Relaxed point defects in AgZn3GaS5 (P1)

Each is one defect in a periodic cell, named by the atoms that it adds and removes. Nearby atoms may have rearranged, and its site needn't be the most stable one. Unless it was free, the lattice is the bulk crystal's, which may come from another functional.

Zn in place of one S atom (Ag8Ga8S39Zn25, charge -4), loosely relaxed in r2SCAN:
80
Lattice="6.336 -3.3392 9.6368 -6.3418 -3.3384 9.6402 -0.0109 -13.3335 0.0065" pbc="T T T"
Zn 0.079 -10.023 1.93
Zn -0.008 -3.246 1.889
S 0.878 -7.822 1.981
S 0.908 -1.132 1.997
S -2.351 -13.53 3.832
Zn 0.029 -13.304 3.819
S 0.555 -11.148 3.822
S -2.456 -6.852 3.788
S 0.534 -4.409 3.774
Zn -0.07 -7.087 4.083
S 0.821 -14.486 5.75
Ga 0.548 -8.902 5.713
Zn 2.927 -8.001 5.748
Ga 0.072 -3.327 5.697
Zn -3.091 -14.498 5.814
Zn 3.184 -14.498 5.78
Zn -3.161 -7.938 5.78
S -2.264 -9.988 5.941
S -2.238 -3.322 5.959
Zn 1.074 -6.467 6.121
S 0.86 -11.213 7.429
S 0.918 -4.38 7.503
S -2.326 -13.351 7.678
S 3.995 -13.387 7.657
Zn 0.053 -13.277 7.733
Zn 3.093 -11.183 7.724
Zn -3.131 -11.106 7.664
S -2.482 -6.739 7.716
S 4.052 -6.661 7.708
Zn -0.219 -7.67 7.753
Zn -3.087 -4.531 7.768
Zn 3.225 -4.491 7.762
Ag 0.001 -10.057 9.451
Ag 6.284 -16.65 9.598
Zn -3.213 -14.387 9.576
S 0.812 -14.354 9.631
Zn 3.104 -14.387 9.598
S -5.504 -14.304 9.585
Ag 6.27 -10.037 9.586
Zn -3.274 -7.76 9.625
Zn 3.095 -7.718 9.555
Ag -0.034 -3.403 9.608
S -2.549 -16.668 9.711
S 3.778 -16.65 9.727
S -2.551 -10.001 9.688
S 3.767 -9.992 9.66
S -5.558 -7.653 9.662
S 0.819 -7.659 9.847
S -2.34 -13.288 11.429
S 4.015 -13.245 11.385
S 3.987 -6.591 11.426
Zn -0.01 -13.328 11.51
Ga 3.127 -11.151 11.533
S -2.362 -6.624 11.492
Ga -3.193 -11.159 11.557
S 0.841 -11.183 11.64
Ga -3.163 -4.505 11.574
Ga 3.165 -4.5 11.583
Zn -0.03 -6.646 11.655
S 0.879 -4.497 11.713
S -2.297 -10.249 13.438
S -2.327 -16.852 13.467
Zn 0.007 -16.716 13.537
S 0.658 -14.49 13.463
Ag -3.331 -14.447 13.51
Ag 3.219 -14.392 13.526
Zn -0.005 -10.124 13.506
Ag -3.316 -7.923 13.548
Ag 3.163 -7.781 13.509
S 0.623 -7.838 13.559
S 0.832 -17.889 15.44
Ga 0.01 -13.431 15.395
S 0.779 -11.233 15.445
Ga 0.009 -6.731 15.432
S -2.22 -13.398 15.565
S -2.264 -6.664 15.553
S 0.857 -14.553 17.17
S 0.885 -7.849 17.189
Zn -0.021 -16.686 17.347
Zn -0.003 -10.024 17.385

Zn in place of one S atom (Ag8Ga8S39Zn25, charge +1, atomic moments summing to 0.6 μB), relaxed in r2SCAN:
80
Lattice="6.336 -3.3392 9.6368 -6.3418 -3.3384 9.6402 -0.0109 -13.3335 0.0065" pbc="T T T"
Ag -0.028 -6.749 0.049
Zn -0.144 -9.621 1.388
Zn -0.003 -3.385 1.856
S 0.91 -1.25 1.946
S 0.91 -7.809 2.18
Zn 0.031 -13.643 3.813
S -2.289 -13.497 3.821
Zn 0.738 -11.206 3.809
S -2.358 -6.838 3.854
S 0.61 -4.459 3.865
Zn -0.039 -6.687 3.992
Zn -3.108 -14.487 5.78
S 0.822 -14.545 5.818
Zn 3.199 -14.532 5.812
Ga 0.02 -9.911 5.786
Zn -3.148 -7.824 5.814
Zn 3.2 -7.782 5.809
Ga 0.001 -3.391 5.788
S 0.834 -7.741 5.894
S -2.276 -3.316 5.934
S -2.283 -9.962 5.968
S 0.835 -11.147 7.544
S 0.849 -4.471 7.579
S -2.36 -13.327 7.656
Zn -0.022 -13.3 7.719
S 3.978 -13.341 7.659
S -2.364 -6.661 7.679
S 3.992 -6.668 7.687
Zn 3.158 -11.154 7.788
Zn -3.176 -11.142 7.754
Zn -0.032 -6.617 7.793
Zn -3.149 -4.471 7.755
Zn 3.191 -4.48 7.768
Zn -3.206 -14.387 9.566
Zn 3.097 -14.389 9.58
S -5.516 -14.318 9.561
S 0.81 -14.262 9.624
Ag -0.045 -9.997 9.63
S -5.518 -7.707 9.608
Zn -3.22 -7.723 9.592
Zn 3.114 -7.721 9.6
S 0.824 -7.628 9.648
Ag 6.276 -3.351 9.603
S -2.561 -16.638 9.703
Ag -0.049 -16.634 9.663
S 3.772 -16.634 9.707
S -2.561 -9.989 9.695
S 3.793 -9.988 9.717
S 3.99 -13.253 11.449
S -2.361 -13.248 11.419
S -2.313 -6.613 11.43
S 4.007 -6.596 11.437
Zn 0.008 -13.293 11.535
Zn 0.023 -6.634 11.543
Ga -3.153 -4.519 11.537
Ga -3.147 -11.119 11.577
Ga 3.137 -11.122 11.59
Ga 3.181 -4.485 11.56
S 0.865 -11.145 11.711
S 0.9 -4.481 11.696
S -2.353 -16.904 13.475
Zn 0.008 -16.742 13.533
Ag -2.927 -14.495 13.465
S 0.601 -14.472 13.502
S -2.332 -10.176 13.48
Ag -3.219 -7.78 13.49
S 0.611 -7.816 13.495
Ag 3.122 -7.775 13.497
Ag 3.142 -14.451 13.554
Zn 0.004 -10.067 13.559
S 0.838 -17.899 15.422
Ga -0.024 -13.376 15.416
Ga 0.002 -6.74 15.403
S 0.806 -11.212 15.467
S -2.326 -13.313 15.591
S -2.276 -6.681 15.578
S 0.815 -14.532 17.182
S 0.85 -7.858 17.178
Zn -0.025 -16.709 17.271
Zn -0.018 -10.02 17.381

Zn in place of one S atom (Ag8Ga8S39Zn25, charge +3, atomic moments summing to 0.7 μB), relaxed in r2SCAN:
80
Lattice="6.336 -3.3392 9.6368 -6.3418 -3.3384 9.6402 -0.0109 -13.3335 0.0065" pbc="T T T"
Zn 0.092 -9.928 1.886
Zn 0.081 -3.22 1.872
S 0.954 -7.775 2.04
S 0.924 -1.093 2.052
S -2.3 -13.503 3.835
S 0.695 -11.103 3.842
S -2.275 -6.753 3.822
Zn 0.043 -6.66 3.827
S 0.626 -4.417 3.813
Zn 0.028 -13.347 3.889
Zn 3.083 -8.188 5.175
Zn 3.252 -14.448 5.739
Ga 0.019 -10.026 5.712
Zn -3.028 -7.782 5.736
S 0.893 -7.828 5.727
Ga -0.001 -3.302 5.686
Zn -3.113 -14.476 5.781
S 0.863 -14.505 5.779
S -2.269 -9.979 5.89
S -2.268 -3.307 5.858
S 0.899 -11.202 7.473
S 0.863 -4.364 7.526
Zn 0.174 -6.513 7.649
Zn 0.011 -13.386 7.69
S -2.311 -13.344 7.657
S 4.019 -13.344 7.655
Zn -3.156 -11.196 7.693
S -2.288 -6.606 7.661
Zn 3.209 -11.187 7.789
Zn -3.077 -4.338 7.755
Zn 3.044 -3.82 7.803
Zn -0.896 -8.833 8.158
Zn -3.19 -14.342 9.602
Zn 3.17 -14.284 9.633
S -5.467 -14.23 9.618
S 0.883 -14.224 9.625
S -2.529 -9.956 9.642
S -5.489 -7.656 9.644
S 0.766 -7.601 9.641
Ag -6.306 -16.581 9.668
S -2.511 -16.584 9.711
Ag -0.021 -16.563 9.679
Ag 0.009 -10.611 9.739
S 3.834 -10.057 9.747
Zn -3.201 -7.623 9.664
S 3.868 -16.544 9.778
Zn 2.904 -8.046 10.128
S 4.074 -6.513 11.287
S 4.099 -13.277 11.491
S -2.29 -13.235 11.459
Ga -3.121 -11.141 11.54
S -2.316 -6.52 11.471
Zn 0.036 -13.33 11.551
Ga 3.263 -11.21 11.647
Zn -0.01 -6.552 11.574
Ga -3.146 -4.398 11.573
Ga 3.165 -4.439 11.583
S 0.905 -4.442 11.685
S 0.987 -11.21 11.846
Ag 3.169 -7.701 13.343
S -2.274 -10.097 13.398
S -2.317 -16.75 13.467
S 0.632 -14.475 13.505
Ag 3.121 -14.488 13.476
S 0.651 -7.766 13.482
Ag -3.239 -7.742 13.477
Zn 0.015 -16.725 13.555
Ag -3.132 -14.302 13.619
Zn 0.056 -9.999 13.556
Ga 0.089 -13.382 15.405
S 0.915 -11.192 15.411
Ga 0.056 -6.677 15.388
S 0.844 -17.853 15.45
S -2.239 -6.65 15.524
S -2.174 -13.236 15.734
S 0.875 -14.507 17.18
S 0.895 -7.749 17.209
Zn 0.684 -9.978 17.322
Zn 0.006 -16.676 17.35
Ag 0.004 -13.368 19.242

Zn in place of one S atom (Ag8Ga8S39Zn25, charge -1, atomic moments summing to 0.6 μB), relaxed in r2SCAN:
80
Lattice="6.336 -3.3392 9.6368 -6.3418 -3.3384 9.6402 -0.0109 -13.3335 0.0065" pbc="T T T"
Ag 0.016 -6.776 0.261
Zn -0.034 -3.285 1.786
Zn 0.023 -9.903 1.998
S 0.887 -1.173 1.967
S 0.879 -7.777 2.472
S -2.366 -13.56 3.821
Zn -0.033 -13.493 3.828
S 0.58 -11.307 3.796
S -2.442 -6.832 3.848
S 0.607 -4.289 3.816
Zn -0.22 -6.355 4.409
Zn 1.011 -8.006 5.606
Ga 0.102 -10.136 5.743
Zn -3.14 -14.502 5.809
S 0.829 -14.459 5.811
Zn 3.218 -14.479 5.779
Zn -3.107 -7.93 5.797
Zn 3.423 -7.831 5.799
Ga 0.042 -3.264 5.765
S -2.253 -3.314 5.931
S -2.281 -10.084 5.971
Zn -0.063 -6.462 7.202
S 0.838 -11.284 7.607
S -2.397 -6.68 7.645
S 0.867 -4.343 7.566
S -2.361 -13.378 7.696
S 3.987 -13.365 7.676
S 4.067 -6.635 7.675
Zn -3.154 -4.49 7.734
Zn 3.206 -4.468 7.739
Zn -0.02 -13.392 7.797
Zn -3.157 -11.171 7.792
Zn 3.157 -11.169 7.787
S 0.777 -7.524 9.296
Zn 3.054 -7.731 9.501
Zn -3.243 -14.38 9.628
Zn 3.118 -14.396 9.614
Ag -0.053 -9.897 9.58
S -5.512 -7.701 9.607
Zn -3.213 -7.741 9.58
S -2.589 -16.65 9.69
Ag -0.092 -16.664 9.692
S 3.798 -16.653 9.7
S 0.824 -14.323 9.705
S -5.531 -14.223 9.692
S 3.81 -9.971 9.699
S -2.592 -10.012 9.756
Zn 0.02 -6.664 11.312
S 4.01 -13.244 11.441
S -2.32 -6.606 11.407
S 3.965 -6.621 11.368
S -2.353 -13.25 11.472
Ga -3.171 -4.505 11.547
Ga 3.159 -4.507 11.539
Zn -0.013 -13.28 11.571
S 0.871 -11.131 11.645
Ga 3.157 -11.143 11.553
Ga -3.215 -11.141 11.665
S 0.885 -4.527 11.688
S -2.336 -16.86 13.447
S 0.609 -7.776 13.395
Zn 0.001 -16.751 13.525
Ag -3.265 -14.455 13.53
S 0.625 -14.499 13.51
Ag 3.15 -14.466 13.502
S -2.234 -10.139 13.475
Zn 0.09 -10.059 13.521
Ag -3.225 -7.799 13.473
Ag 3.126 -7.744 13.486
Ga 0.002 -6.721 15.329
S 0.834 -11.254 15.442
S 0.808 -17.874 15.46
Ga 0.029 -13.449 15.452
S -2.275 -6.652 15.545
S -2.233 -13.386 15.599
S 0.848 -7.835 17.121
S 0.834 -14.517 17.282
Zn -0.022 -16.682 17.388
Zn 0.05 -10.026 17.351
Ag -0.022 -19.948 19.205

Zn in place of one S atom (Ag8Ga8S39Zn25, charge -3, atomic moments summing to 0.6 μB), loosely relaxed in r2SCAN:
80
Lattice="6.336 -3.3392 9.6368 -6.3418 -3.3384 9.6402 -0.0109 -13.3335 0.0065" pbc="T T T"
Zn -0.035 -3.166 1.847
Zn 0.061 -10.005 1.958
S 0.901 -1.058 2.017
S 0.879 -7.808 2.058
S 0.556 -4.345 3.721
S -2.329 -13.52 3.824
S -2.401 -6.865 3.797
Zn 0.044 -13.253 3.876
S 0.567 -11.062 3.906
Zn -0.014 -6.793 4.002
Zn 2.965 -8.017 5.712
Ga 0.073 -3.351 5.696
Zn -3.083 -14.499 5.799
S 0.831 -14.5 5.778
Zn 3.204 -14.496 5.776
Zn -3.165 -7.937 5.766
S -2.227 -9.975 5.948
Ga 0.65 -9.162 5.943
S -2.235 -3.33 5.942
Zn 0.963 -6.62 6.113
S 0.912 -4.521 7.44
S 0.898 -11.215 7.516
S 4.009 -6.699 7.642
S 4.007 -13.398 7.664
S -2.328 -13.346 7.672
Zn 0.038 -13.299 7.732
Zn -3.126 -11.103 7.661
Zn -0.42 -7.744 7.74
S -2.553 -6.74 7.719
Zn 3.222 -4.507 7.736
Zn 3.157 -11.197 7.755
Zn -3.107 -4.502 7.761
Ag -0.028 -10.016 9.516
Zn 3.082 -7.721 9.538
Ag 0 -3.446 9.537
Zn -3.207 -14.388 9.578
S 0.811 -14.372 9.625
Zn 3.108 -14.397 9.6
S -5.499 -14.276 9.62
Ag 6.292 -10.049 9.625
S -2.532 -16.663 9.703
S 3.775 -16.665 9.701
S -2.575 -9.996 9.7
S 3.781 -9.982 9.679
Zn -3.326 -7.76 9.651
S -5.605 -7.633 9.651
S 0.796 -7.612 9.761
S -2.328 -13.282 11.431
S 4.016 -13.257 11.398
S 3.969 -6.588 11.406
Zn 0.009 -13.334 11.511
Ga 3.145 -11.156 11.542
S -2.369 -6.608 11.468
Ga -3.184 -11.163 11.576
S 0.856 -11.182 11.648
Zn -0.032 -6.646 11.617
Ga -3.168 -4.488 11.569
Ga 3.16 -4.49 11.574
S 0.874 -4.493 11.699
S -2.321 -16.844 13.463
Zn 0.013 -16.721 13.535
S 0.665 -14.493 13.47
Ag -3.306 -14.45 13.504
Ag 3.215 -14.393 13.548
S -2.31 -10.237 13.461
Zn -0.007 -10.12 13.505
Ag -3.292 -7.891 13.515
S 0.621 -7.836 13.531
Ag 3.163 -7.799 13.493
S 0.84 -17.89 15.443
Ga 0.023 -13.44 15.4
S 0.788 -11.242 15.427
Ga 0.008 -6.73 15.416
S -2.267 -6.668 15.542
S -2.207 -13.419 15.576
S 0.865 -14.546 17.186
S 0.864 -7.86 17.177
Zn -0.025 -10.04 17.342
Zn -0.009 -16.69 17.355
Ag -0.055 -19.968 19.217

Zn in place of one Ag atom (Ag7Ga8S40Zn25, charge +1), loosely relaxed in r2SCAN:
80
Lattice="6.336 -3.3392 9.6368 -6.3418 -3.3384 9.6402 -0.0109 -13.3335 0.0065" pbc="T T T"
Zn 0.008 -9.978 1.91
Zn 0.021 -3.299 1.884
S 0.863 -1.072 1.931
S 0.901 -7.841 2.048
S -2.319 -13.495 3.846
S -2.311 -6.843 3.831
S 0.631 -4.451 3.845
Zn 0.006 -13.377 3.883
S 0.639 -11.136 3.855
Zn 0.027 -6.733 3.89
Zn -3.106 -14.494 5.803
S 0.832 -14.536 5.775
Zn 3.218 -14.478 5.772
Ga 0.014 -10.047 5.772
S 0.839 -7.867 5.818
Zn -3.103 -7.822 5.791
Zn 3.228 -7.823 5.784
Ga 0.019 -3.382 5.768
S -2.265 -9.985 5.937
S -2.267 -3.326 5.942
S 0.855 -11.182 7.542
S 0.89 -4.504 7.539
S -2.348 -13.343 7.679
Zn 0.001 -13.35 7.716
S 4.001 -13.34 7.65
S -2.348 -6.661 7.671
Zn 0 -6.669 7.732
S 4 -6.672 7.669
Zn 3.228 -4.479 7.742
Zn -3.132 -11.139 7.763
Zn 3.195 -11.141 7.758
Zn -3.127 -4.474 7.774
Ag 0.005 -16.661 9.619
Zn -6.315 -16.63 9.643
S -5.557 -14.427 9.628
Zn -3.208 -14.399 9.591
Zn 3.165 -14.376 9.58
S 0.871 -14.295 9.619
Ag -0.01 -10 9.63
Ag 6.315 -9.994 9.628
Zn -3.191 -7.726 9.598
Zn 3.125 -7.728 9.592
S -5.488 -7.62 9.639
S 0.834 -7.613 9.643
S 3.981 -16.654 9.705
S -2.519 -16.637 9.694
S -2.53 -9.982 9.702
S 3.801 -9.983 9.696
S -2.324 -13.262 11.416
S 4.019 -13.261 11.431
S -2.311 -6.574 11.436
S 4.03 -6.598 11.434
Zn 0.025 -13.296 11.517
Ga -3.137 -4.469 11.54
Ga -3.154 -11.15 11.568
Ga 3.182 -11.146 11.57
Zn 0.043 -6.612 11.551
Ga 3.229 -4.493 11.589
S 0.901 -11.148 11.712
S 0.948 -4.463 11.685
S -2.334 -16.841 13.45
Zn 0.018 -16.721 13.526
S 0.612 -14.463 13.498
Ag -3.183 -14.432 13.495
Ag 3.124 -14.436 13.496
S -2.321 -10.178 13.469
Ag -3.194 -7.783 13.485
S 0.627 -7.803 13.538
Ag 3.143 -7.793 13.495
Zn 0.017 -10.075 13.553
S 0.836 -17.872 15.449
Ga 0.011 -13.388 15.422
Ga 0.002 -6.695 15.422
S 0.842 -11.199 15.479
S -2.267 -13.321 15.583
S -2.269 -6.645 15.571
S 0.857 -14.535 17.196
Zn -0.012 -16.691 17.343
S 0.8 -7.768 17.316
Zn -0.013 -10.032 17.383

Zn in place of one Ga atom (Ag8Ga7S40Zn25, charge -1), relaxed in r2SCAN:
80
Lattice="6.336 -3.3392 9.6368 -6.3418 -3.3384 9.6402 -0.0109 -13.3335 0.0065" pbc="T T T"
Zn 0.026 -9.996 1.911
Zn 0.015 -3.297 1.887
S 0.884 -7.817 2.065
S 0.895 -1.158 2.054
S -2.337 -13.507 3.826
S 0.612 -11.154 3.82
S -2.33 -6.84 3.836
S 0.607 -4.459 3.849
Zn 0.016 -13.361 3.888
Zn 0.021 -6.737 3.928
Zn -3.116 -14.478 5.793
S 0.816 -14.538 5.813
Zn 3.198 -14.487 5.793
Zn -0.009 -10.042 5.763
Zn -3.124 -7.867 5.79
S 0.833 -7.826 5.816
Zn 3.169 -7.813 5.786
Ga 0.01 -3.374 5.764
S -2.325 -9.99 5.939
S -2.274 -3.314 5.93
S 0.852 -4.494 7.544
S 0.855 -11.197 7.561
S -2.353 -13.335 7.67
Zn 0.005 -13.313 7.746
S 3.984 -13.342 7.663
Zn -3.163 -11.127 7.731
S -2.348 -6.665 7.655
Zn 0.009 -6.686 7.691
S 3.99 -6.667 7.663
Zn 3.141 -11.147 7.76
Zn -3.139 -4.477 7.753
Zn 3.194 -4.475 7.756
Ag 6.307 -16.661 9.629
Zn -3.22 -14.379 9.588
Zn 3.116 -14.383 9.593
S -5.513 -14.286 9.614
S 0.821 -14.309 9.646
Ag -0.035 -10.011 9.598
Ag 6.309 -10.002 9.632
Zn -3.208 -7.723 9.576
Zn 3.118 -7.726 9.585
S -5.507 -7.62 9.624
S 0.825 -7.616 9.628
Ag -0.042 -3.34 9.627
S 3.786 -16.65 9.704
S -2.565 -16.65 9.706
S -2.56 -9.982 9.701
S 3.794 -9.979 9.701
S -2.328 -13.252 11.429
S 4.008 -13.257 11.425
S -2.327 -6.592 11.427
S 4.011 -6.593 11.426
Zn 0.01 -13.277 11.527
Zn 0.012 -6.623 11.521
Ga -3.178 -11.148 11.57
Ga 3.179 -11.149 11.572
Ga -3.168 -4.488 11.569
Ga 3.179 -4.486 11.569
S 0.893 -11.134 11.705
S 0.895 -4.481 11.699
S -2.337 -16.852 13.472
Zn 0 -16.728 13.539
S 0.592 -14.468 13.491
Ag -3.237 -14.445 13.489
Ag 3.12 -14.436 13.502
S -2.329 -10.181 13.469
Zn 0.005 -10.068 13.543
Ag -3.219 -7.789 13.484
S 0.608 -7.801 13.488
Ag 3.13 -7.789 13.489
S 0.822 -17.88 15.449
Ga -0.023 -13.382 15.407
Ga 0 -6.718 15.4
S 0.811 -11.205 15.456
S -2.296 -13.315 15.58
S -2.279 -6.657 15.566
S 0.821 -14.517 17.178
S 0.85 -7.846 17.171
Zn -0.025 -16.681 17.357
Zn -0.017 -10.014 17.358

Ga in place of one S atom (Ag8Ga9S39Zn24, charge +1), relaxed in r2SCAN:
80
Lattice="6.336 -3.3392 9.6368 -6.3418 -3.3384 9.6402 -0.0109 -13.3335 0.0065" pbc="T T T"
Ag -0.03 -6.806 0.064
Zn -0.177 -9.538 1.277
Zn -0.01 -3.423 1.85
S 0.907 -1.303 1.906
S 0.917 -7.826 2.213
Zn 0.12 -13.622 3.769
S -2.249 -13.504 3.81
S -2.364 -6.838 3.851
S 0.61 -4.457 3.872
Zn -0.05 -6.67 3.994
Ga 0.792 -11.3 4.05
Ga 0.037 -9.778 5.749
S 0.82 -14.576 5.818
Zn 3.187 -14.554 5.819
Zn -3.098 -14.487 5.758
Zn -3.157 -7.814 5.817
Zn 3.193 -7.762 5.812
Ga -0.006 -3.4 5.799
S 0.831 -7.642 5.935
S -2.282 -3.32 5.934
S -2.271 -9.934 5.973
S 0.831 -11.146 7.489
S -2.365 -13.322 7.639
S 3.975 -13.344 7.65
S 0.846 -4.443 7.61
Zn -0.028 -13.303 7.692
Zn -3.165 -11.133 7.745
S -2.377 -6.655 7.691
S 3.988 -6.668 7.695
Zn 3.14 -11.16 7.787
Zn -0.047 -6.572 7.847
Zn -3.157 -4.466 7.758
Zn 3.187 -4.48 7.778
Zn -3.213 -14.38 9.544
Zn 3.089 -14.388 9.578
S -5.522 -14.314 9.551
S 0.805 -14.242 9.612
Ag -0.043 -10.021 9.596
S -5.531 -7.751 9.599
Zn -3.232 -7.732 9.599
Zn 3.109 -7.725 9.603
Ag 6.267 -3.344 9.609
S -2.566 -16.631 9.703
Ag -0.06 -16.609 9.688
S 3.768 -16.631 9.711
S -2.561 -9.998 9.699
S 3.789 -9.997 9.714
S 0.82 -7.648 9.655
S -2.371 -13.251 11.412
S 3.992 -13.251 11.445
S -2.306 -6.619 11.425
S 4.002 -6.598 11.434
Zn 0.005 -13.288 11.529
Zn 0.029 -6.645 11.546
Ga -3.166 -4.533 11.519
Ga -3.148 -11.117 11.582
Ga 3.127 -11.127 11.591
Ga 3.185 -4.482 11.567
S 0.856 -11.14 11.706
S 0.902 -4.488 11.692
S -2.354 -16.933 13.469
Zn 0.01 -16.753 13.532
Ag -2.855 -14.512 13.466
S 0.6 -14.474 13.497
S -2.332 -10.172 13.482
Ag -3.222 -7.772 13.485
S 0.612 -7.819 13.499
Ag 3.122 -7.772 13.494
Ag 3.164 -14.465 13.571
Zn 0.002 -10.064 13.557
S 0.84 -17.911 15.417
Ga -0.026 -13.375 15.414
Ga 0 -6.752 15.407
S 0.797 -11.211 15.464
S -2.338 -13.304 15.587
S -2.275 -6.694 15.58
S 0.819 -14.533 17.174
S 0.846 -7.863 17.187
Zn -0.023 -16.714 17.251
Zn -0.022 -10.027 17.387

Ga in place of one S atom (Ag8Ga9S39Zn24, charge +3), loosely relaxed in r2SCAN:
80
Lattice="6.336 -3.3392 9.6368 -6.3418 -3.3384 9.6402 -0.0109 -13.3335 0.0065" pbc="T T T"
Ag -0.014 -6.724 0.061
Zn -0.433 -9.203 0.863
Zn 0.009 -3.35 1.867
S 0.9 -1.173 1.987
S 0.951 -7.925 2.227
Ga 1.144 -10.631 2.804
S -2.313 -13.519 3.843
S -2.393 -6.856 3.849
Zn -0.114 -14.014 3.916
S 0.596 -4.493 3.875
Zn -0.093 -6.707 3.957
Zn -3.138 -14.541 5.789
Zn 3.234 -14.549 5.808
Zn -3.172 -7.782 5.832
Zn 3.252 -7.818 5.836
Ga -0.007 -3.465 5.825
S 0.839 -14.617 5.878
S 0.839 -7.787 5.894
S -2.289 -9.963 5.997
S -2.279 -3.348 5.955
Ga -0.171 -9.66 6.572
S 0.956 -11.344 7.392
S -2.394 -13.334 7.643
S 0.864 -4.472 7.629
S 3.995 -13.379 7.687
S -2.351 -6.659 7.693
S 3.99 -6.672 7.695
Zn -0.095 -13.434 7.752
Zn -3.217 -11.159 7.794
Zn 3.287 -11.162 7.803
Zn -0.017 -6.57 7.835
Zn -3.172 -4.478 7.776
Zn 3.206 -4.48 7.783
Ag 0.03 -10.028 9.37
Ag 6.253 -16.642 9.607
Zn -3.169 -14.39 9.556
Zn 3.046 -14.427 9.585
S -5.512 -7.706 9.628
Zn -3.211 -7.709 9.604
Zn 3.12 -7.691 9.609
Ag -0.096 -16.674 9.707
S -2.599 -16.639 9.724
S 3.77 -16.64 9.726
S -5.513 -14.26 9.699
S 0.773 -14.307 9.66
S -2.515 -9.979 9.682
S 3.806 -9.972 9.733
S 0.819 -7.667 9.656
S -2.329 -13.235 11.415
S 3.947 -13.204 11.401
S -2.329 -6.613 11.45
S 4.013 -6.594 11.453
Zn 0.058 -13.289 11.576
Ga -3.079 -11.088 11.571
S 0.789 -11.088 11.636
Ga 3.052 -11.103 11.589
Zn 0.003 -6.675 11.574
Ga -3.146 -4.516 11.574
Ga 3.154 -4.499 11.559
S 0.881 -4.52 11.711
S -2.34 -16.885 13.494
Zn 0.02 -16.744 13.537
Ag -2.898 -14.488 13.493
S 0.687 -14.474 13.524
Ag 3.246 -14.452 13.507
S -2.355 -10.171 13.503
Ag -3.239 -7.775 13.5
S 0.617 -7.839 13.513
Ag 3.121 -7.772 13.505
Zn -0.019 -10.066 13.555
S 0.828 -17.936 15.432
Ga 0.018 -13.379 15.42
Ga -0.014 -6.781 15.413
S 0.807 -11.212 15.464
S -2.274 -13.332 15.597
S -2.284 -6.699 15.582
S 0.798 -14.563 17.218
S 0.834 -7.858 17.215
Zn -0.011 -16.777 17.252
Zn -0.022 -10.023 17.389

Ga in place of one S atom (Ag8Ga9S39Zn24, charge -1), relaxed in r2SCAN:
80
Lattice="6.336 -3.3392 9.6368 -6.3418 -3.3384 9.6402 -0.0109 -13.3335 0.0065" pbc="T T T"
Ag 0.02 -6.784 0.316
Zn -0.021 -3.287 1.801
Zn 0.033 -9.939 2.003
S 0.894 -1.172 1.975
S 0.905 -7.813 2.547
S -2.361 -13.567 3.818
Zn -0.025 -13.49 3.837
S 0.566 -11.299 3.823
S -2.482 -6.831 3.843
S 0.596 -4.327 3.829
Zn -0.269 -6.404 4.377
Ga 1.082 -8.024 5.584
Ga -0.047 -10.092 5.718
Zn -3.141 -14.5 5.81
S 0.836 -14.469 5.814
Zn 3.224 -14.48 5.776
Zn -3.138 -7.927 5.804
Zn 3.38 -7.779 5.767
Ga 0.046 -3.275 5.767
S -2.247 -3.312 5.939
S -2.37 -10.101 5.965
Zn -0.1 -6.495 7.235
S 0.873 -4.387 7.547
S 0.819 -11.23 7.557
S -2.355 -13.382 7.698
S 3.972 -13.349 7.669
Zn 3.15 -11.141 7.738
S -2.417 -6.684 7.654
S 4.091 -6.63 7.674
Zn -3.15 -4.481 7.742
Zn 3.221 -4.476 7.738
Zn -0.009 -13.35 7.781
Zn -3.182 -11.196 7.815
S 0.783 -7.544 9.292
Zn 3.072 -7.728 9.487
Zn -3.233 -14.38 9.633
Zn 3.118 -14.386 9.608
Ag -0.056 -9.92 9.58
Zn -3.211 -7.752 9.6
S -5.507 -7.71 9.621
Ag -0.071 -16.658 9.658
S -2.574 -16.648 9.696
S 3.797 -16.642 9.697
S 0.822 -14.304 9.688
S -5.522 -14.226 9.69
S 3.816 -9.977 9.684
S -2.596 -10.025 9.76
Zn 0.028 -6.661 11.312
S 4.022 -13.239 11.435
S -2.31 -6.601 11.412
S 3.976 -6.616 11.362
S -2.357 -13.259 11.489
Ga 3.153 -11.145 11.532
Ga 3.161 -4.505 11.533
Zn -0.017 -13.289 11.575
S 0.875 -11.141 11.635
Ga -3.164 -4.501 11.551
Ga -3.173 -11.135 11.695
S 0.885 -4.518 11.674
S -2.338 -16.848 13.447
S 0.632 -7.763 13.394
Zn -0.001 -16.755 13.523
S 0.626 -14.504 13.511
Ag 3.143 -14.485 13.455
S -2.169 -10.109 13.457
Zn 0.134 -10.052 13.512
Ag -3.233 -7.807 13.47
Ag 3.146 -7.717 13.485
Ag -3.276 -14.443 13.569
Ga 0.007 -6.72 15.328
S 0.828 -11.251 15.45
S 0.808 -17.869 15.463
Ga 0.038 -13.455 15.461
S -2.271 -6.652 15.54
S -2.203 -13.352 15.594
S 0.857 -7.83 17.123
S 0.819 -14.517 17.308
Zn -0.035 -16.681 17.392
Zn 0.056 -10.025 17.363
Ag -0.022 -19.951 19.207
